Relaxed structures: Ta3Si

In Ta3Si, one Ta atom in 24 (4-fold site) was replaced by Sc, Ti or Nb. All runs used one cell of 32 atoms, in which the atoms and the lattice relaxed.

Ta3Si (P1), relaxed in r2SCAN:
32
Lattice="5.1283 -5.128 -2.5586 -5.1285 -5.128 2.5582 0.0002 -0.0004 -10.2331" pbc="T T T"
Si 2.992 -5.443 -11.434
Ta 0.863 -6.158 -10.159
Ta 2.215 -3.213 -10.219
Ta -0.19 -8.799 -8.998
Ta 0.19 -1.458 -8.999
Ta 3.671 -5.318 -8.91
Ta 1.03 -4.265 -7.75
Ta 1.916 -7.343 -7.689
Ta -1.03 -5.991 -7.749
Ta -1.916 -2.914 -7.689
Si -0.315 -8.12 -6.474
Si 0.315 -2.137 -6.474
Si 2.992 -5.443 -6.318
Si -2.992 -4.813 -6.317
Ta -2.215 -7.044 -5.103
Ta 2.215 -3.212 -5.102
Ta 0.863 -6.158 -5.042
Ta -0.863 -4.098 -5.042
Ta -0.19 -8.798 -3.882
Ta 0.19 -1.457 -3.882
Ta 3.671 -5.318 -3.793
Ta -3.67 -4.939 -3.793
Ta 1.915 -7.343 -2.573
Ta -1.03 -5.991 -2.633
Ta 1.03 -4.265 -2.634
Ta -1.916 -2.913 -2.573
Si -0.315 -8.12 -1.357
Si 0.315 -2.136 -1.358
Si -2.992 -4.813 -1.201
Ta -2.215 -7.044 0.014
Ta -0.863 -4.098 0.075
Ta -3.671 -4.938 1.324

Ta3Si (started in P1), relaxed in PBEsol (doubtful: it relaxed to a cell whose proportions differ from the given one's by over 8%):
{"group": "I-4", "cell": {"a": 10.205, "c": 5.091}, "sites": [["Si", "8g", 0.0298, 0.7917, 0.7662], ["Ta", "8g", 0.0177, 0.8574, 0.261], ["Ta", "8g", 0.0839, 0.3996, 0.4845], ["Ta", "8g", 0.1876, 0.2842, 0.0034]]}

Sc substituting for Ta (4-fold site) in Ta3Si (P1), 1 in 24, relaxed in r2SCAN:
32
Lattice="5.1379 -5.1416 -2.565 -5.138 -5.1377 2.5571 -0.0032 -0.0079 -10.2506" pbc="T T T"
Si 3.011 -5.468 -11.447
Ta 0.859 -6.169 -10.187
Ta 2.214 -3.235 -10.24
Ta -0.193 -8.806 -9.05
Ta 0.198 -1.477 -9.012
Ta 3.66 -5.315 -8.903
Ta -1.057 -5.999 -7.787
Ta 1.017 -4.289 -7.761
Ta 1.914 -7.339 -7.736
Ta -1.933 -2.931 -7.715
Si -0.342 -8.12 -6.515
Si 0.279 -2.168 -6.47
Si 2.994 -5.471 -6.322
Si -3.013 -4.835 -6.336
Ta -2.24 -7.099 -5.139
Ta 0.873 -6.22 -5.064
Ta 2.214 -3.244 -5.108
Ta -0.878 -4.14 -5.037
Ta -0.214 -8.828 -3.894
Ta 0.212 -1.449 -3.874
Ta 3.693 -5.343 -3.807
Sc -3.686 -4.929 -3.776
Ta -1.04 -6.006 -2.658
Ta 1.926 -7.354 -2.581
Ta 1.048 -4.287 -2.637
Ta -1.868 -2.915 -2.589
Si -0.313 -8.134 -1.377
Si 0.332 -2.146 -1.36
Si -2.981 -4.782 -1.164
Ta -2.218 -7.057 -0.006
Ta -0.848 -4.091 0.088
Ta -3.673 -4.949 1.329

Sc substituting for Ta (4-fold site) in Ta3Si (P1), 1 in 24, relaxed in PBEsol (doubtful: it relaxed to a cell whose proportions differ from the given one's by over 8%):
32
Lattice="5.1098 -5.116 -2.5506 -5.1094 -5.1132 2.5459 -0.0025 -0.0047 -10.1981" pbc="T T T"
Si 2.994 -5.429 -11.385
Ta 2.203 -3.206 -10.184
Ta 0.854 -6.136 -10.127
Ta -0.185 -8.757 -9.008
Ta 0.19 -1.473 -8.975
Ta 3.64 -5.281 -8.848
Ta 1.914 -7.302 -7.695
Ta -1.047 -5.965 -7.747
Ta 1.014 -4.267 -7.723
Ta -1.93 -2.916 -7.677
Si -0.329 -8.078 -6.481
Si 0.271 -2.154 -6.441
Si 2.978 -5.433 -6.285
Si -2.994 -4.818 -6.298
Ta -2.223 -7.064 -5.105
Ta 2.201 -3.218 -5.078
Ta 0.867 -6.185 -5.03
Ta -0.87 -4.118 -5.006
Ta -0.207 -8.778 -3.881
Ta 0.202 -1.448 -3.863
Ta 3.666 -5.307 -3.775
Sc -3.666 -4.911 -3.752
Ta 1.924 -7.317 -2.568
Ta -1.031 -5.976 -2.647
Ta 1.039 -4.266 -2.626
Ta -1.868 -2.903 -2.577
Si -0.3 -8.095 -1.37
Si 0.32 -2.135 -1.354
Si -2.967 -4.772 -1.16
Ta -2.204 -7.029 -0.001
Ta -0.842 -4.075 0.091
Ta -3.649 -4.932 1.331

Ti substituting for Ta (4-fold site) in Ta3Si (P1), 1 in 24, relaxed in r2SCAN:
32
Lattice="5.1228 -5.1305 -2.5554 -5.1198 -5.1281 2.5567 -0.0003 0.0013 -10.2248" pbc="T T T"
Si 2.997 -5.452 -11.417
Ta 2.214 -3.219 -10.208
Ta 0.862 -6.156 -10.148
Ta -0.194 -8.791 -9.002
Ta 0.204 -1.455 -8.989
Ta 3.683 -5.314 -8.89
Ta 1.912 -7.337 -7.695
Ta -1.041 -5.987 -7.739
Ta 1.027 -4.265 -7.738
Ta -1.906 -2.914 -7.681
Si -0.307 -8.124 -6.473
Si 0.333 -2.118 -6.466
Si 2.987 -5.454 -6.309
Si -2.999 -4.802 -6.29
Ta -2.215 -7.044 -5.104
Ta 2.211 -3.229 -5.092
Ta 0.864 -6.178 -5.039
Ta -0.864 -4.102 -5.032
Ta -0.201 -8.806 -3.88
Ta 0.2 -1.453 -3.873
Ta 3.673 -5.326 -3.792
Ti -3.672 -4.922 -3.794
Ta 1.92 -7.347 -2.571
Ta -1.048 -5.99 -2.646
Ta 1.034 -4.275 -2.626
Ta -1.903 -2.922 -2.585
Si -0.315 -8.116 -1.363
Si 0.316 -2.142 -1.355
Si -2.991 -4.802 -1.2
Ta -2.215 -7.04 0.011
Ta -0.861 -4.098 0.081
Ta -3.664 -4.936 1.328

Ti substituting for Ta (4-fold site) in Ta3Si (P1), 1 in 24, relaxed in PBEsol (doubtful: it relaxed to a cell whose proportions differ from the given one's by over 8%):
32
Lattice="5.0967 -5.1045 -2.5418 -5.0938 -5.1032 2.545 0.0007 0.0031 -10.1723" pbc="T T T"
Si 2.982 -5.412 -11.354
Ta 2.202 -3.191 -10.153
Ta 0.857 -6.123 -10.09
Ta -0.184 -8.74 -8.964
Ta 0.194 -1.452 -8.954
Ta 3.661 -5.277 -8.833
Ta 1.914 -7.298 -7.656
Ta -1.033 -5.954 -7.701
Ta 1.022 -4.244 -7.702
Ta -1.904 -2.901 -7.643
Si -0.291 -8.082 -6.441
Si 0.323 -2.104 -6.436
Si 2.972 -5.414 -6.271
Si -2.983 -4.787 -6.251
Ta -2.2 -7.014 -5.072
Ta 2.199 -3.2 -5.064
Ta 0.858 -6.144 -5.007
Ta -0.856 -4.08 -5.001
Ta -0.19 -8.757 -3.869
Ta 0.188 -1.453 -3.863
Ta 3.648 -5.289 -3.76
Ti -3.649 -4.907 -3.763
Ta 1.921 -7.309 -2.559
Ta -1.038 -5.959 -2.636
Ta 1.027 -4.255 -2.617
Ta -1.906 -2.91 -2.573
Si -0.302 -8.076 -1.357
Si 0.302 -2.132 -1.352
Si -2.976 -4.793 -1.194
Ta -2.201 -7.015 0.015
Ta -0.856 -4.081 0.085
Ta -3.64 -4.921 1.332

Nb substituting for Ta (4-fold site) in Ta3Si (P1), 1 in 24, relaxed in r2SCAN:
32
Lattice="5.1302 -5.128 -2.5596 -5.1318 -5.1285 2.5575 0 -0.002 -10.2344" pbc="T T T"
Si 2.992 -5.447 -11.436
Ta 0.863 -6.162 -10.16
Ta 2.214 -3.215 -10.22
Ta -0.196 -8.801 -9.002
Ta 0.186 -1.461 -9.009
Ta 3.668 -5.324 -8.91
Ta -1.034 -5.991 -7.752
Ta 1.032 -4.268 -7.753
Ta 1.912 -7.342 -7.692
Ta -1.918 -2.916 -7.692
Si -0.319 -8.122 -6.475
Si 0.315 -2.14 -6.479
Si 2.993 -5.446 -6.318
Si -2.997 -4.811 -6.314
Ta -2.217 -7.04 -5.102
Ta 2.217 -3.211 -5.104
Ta 0.862 -6.162 -5.044
Ta -0.86 -4.096 -5.045
Ta -0.195 -8.798 -3.881
Ta 0.191 -1.457 -3.886
Ta 3.674 -5.32 -3.793
Nb -3.678 -4.946 -3.789
Ta 1.916 -7.344 -2.575
Ta -1.025 -5.99 -2.634
Ta 1.033 -4.266 -2.637
Ta -1.912 -2.912 -2.574
Si -0.316 -8.121 -1.358
Si 0.319 -2.137 -1.362
Si -2.994 -4.81 -1.199
Ta -2.217 -7.042 0.013
Ta -0.862 -4.098 0.074
Ta -3.672 -4.939 1.325

Nb substituting for Ta (4-fold site) in Ta3Si (P1), 1 in 24, relaxed in PBEsol (doubtful: it relaxed to a cell whose proportions differ from the given one's by over 8%):
32
Lattice="5.1043 -5.1025 -2.5465 -5.1056 -5.103 2.545 0.0007 -0.0015 -10.1816" pbc="T T T"
Si 2.977 -5.407 -11.372
Ta 2.202 -3.188 -10.165
Ta 0.857 -6.129 -10.102
Ta -0.183 -8.751 -8.966
Ta 0.176 -1.459 -8.972
Ta 3.646 -5.286 -8.853
Ta 1.915 -7.303 -7.654
Ta -1.026 -5.96 -7.715
Ta 1.025 -4.248 -7.717
Ta -1.918 -2.903 -7.654
Si -0.302 -8.082 -6.445
Si 0.303 -2.127 -6.449
Si 2.978 -5.405 -6.281
Si -2.981 -4.799 -6.276
Ta -2.202 -7.016 -5.074
Ta 2.204 -3.184 -5.075
Ta 0.856 -6.129 -5.013
Ta -0.853 -4.077 -5.014
Ta -0.183 -8.749 -3.872
Ta 0.179 -1.455 -3.877
Ta 3.65 -5.283 -3.762
Nb -3.653 -4.932 -3.76
Ta 1.918 -7.305 -2.564
Ta -1.019 -5.958 -2.625
Ta 1.026 -4.247 -2.628
Ta -1.916 -2.9 -2.564
Si -0.302 -8.08 -1.355
Si 0.305 -2.127 -1.359
Si -2.979 -4.801 -1.191
Ta -2.203 -7.018 0.015
Ta -0.857 -4.08 0.078
Ta -3.648 -4.925 1.33
